Ba2Au2HfS5 (C2/m)

Ba2Au2HfS5 was derived from Ba2Cu2HfS5 (C2/m; itself a constructed crystal) by replacing Cu by Au.

Structure relaxed by r2SCAN in our DFT code. Relaxed separately: the hybrid HSE06 (our DFT code), PBEsol (our DFT code) and the machine-learned potential PET-MAD-S 1.6.

Computing times, on virtual CPUs of a shared AMD EPYC server
Method | k-points | One run
r2SCAN (our DFT code) | 8×8×8 | 2.9 min on 4 CPUs
PBEsol (our DFT code) | 8×8×8 | 3.3 min on 1 CPU
MS0 (VASP) | 8×8×8 | not given
r2SCAN+rVV10 (our DFT code) | 8×8×8 | 72 s on 2 CPUs
HSE06 (our DFT code) | 8×8×8 | 1.7 min on 16 CPUs
PET-MAD-S 1.6 | n/a | under 1 s on 1 CPU
One run is the wall time to compute the 10-atom cell from scratch, at fixed geometry with those k-points, plus any analysis of its bands, orbitals and charges, which differs between methods.

An atom moved by 1.0 Å as the cell relaxed, so its bonds may not be those that it was built with. The cell's proportions changed by 24% as it relaxed. A machine-learned potential finds that this structure, once disturbed, distorts and gains at least 66 meV per atom. The formation energy's elemental references include the S8 molecule. The density of states is a broadened average over interpolated bands, and can be 20% or more from the value at the Fermi level itself. A review of the runs doubts the band gap, density of states, volume per atom and formation energy from r2SCAN+rVV10 (our DFT code), as this method may have relaxed the cell to another structure than the given one.

The crystal is monoclinic (C2/m). Its primitive cell in POSCAR format:
Ba2Au2HfS5
1.0
0 -4.0055 0
-6.4855 2.0028 0.3724
-2.2562 2.0028 -9.2218
S Au Ba Hf
5 2 2 1
Direct
0.5 0.5 0.5
0.8492 0.9616 0.7367
0.1508 0.0384 0.2633
0.6111 0.264 0.9581
0.3889 0.736 0.0419
0.6192 0.864 0.3743
0.3808 0.136 0.6257
0.8438 0.4251 0.2626
0.1562 0.5749 0.7374
0 0 0

At 0 K, r2SCAN finds a vibration that is very soft or unstable.

Property | r2SCAN | HSE06 | PBEsol | PET-MAD-S 1.6
Band gap (eV) | 0.06 | 0.58 | 0.00 | n/a
Formation energy (eV/atom) | −1.489 | −1.412 | −1.309 | −1.519
Volume per atom (Å³) | 24.29 | 24.41 | 23.18 | 24.32
Density of states at E_F (states/eV per atom) | n/a | n/a | 0.08 | n/a
Highest phonon at Γ (cm⁻¹) | n/a | n/a | 323 | 332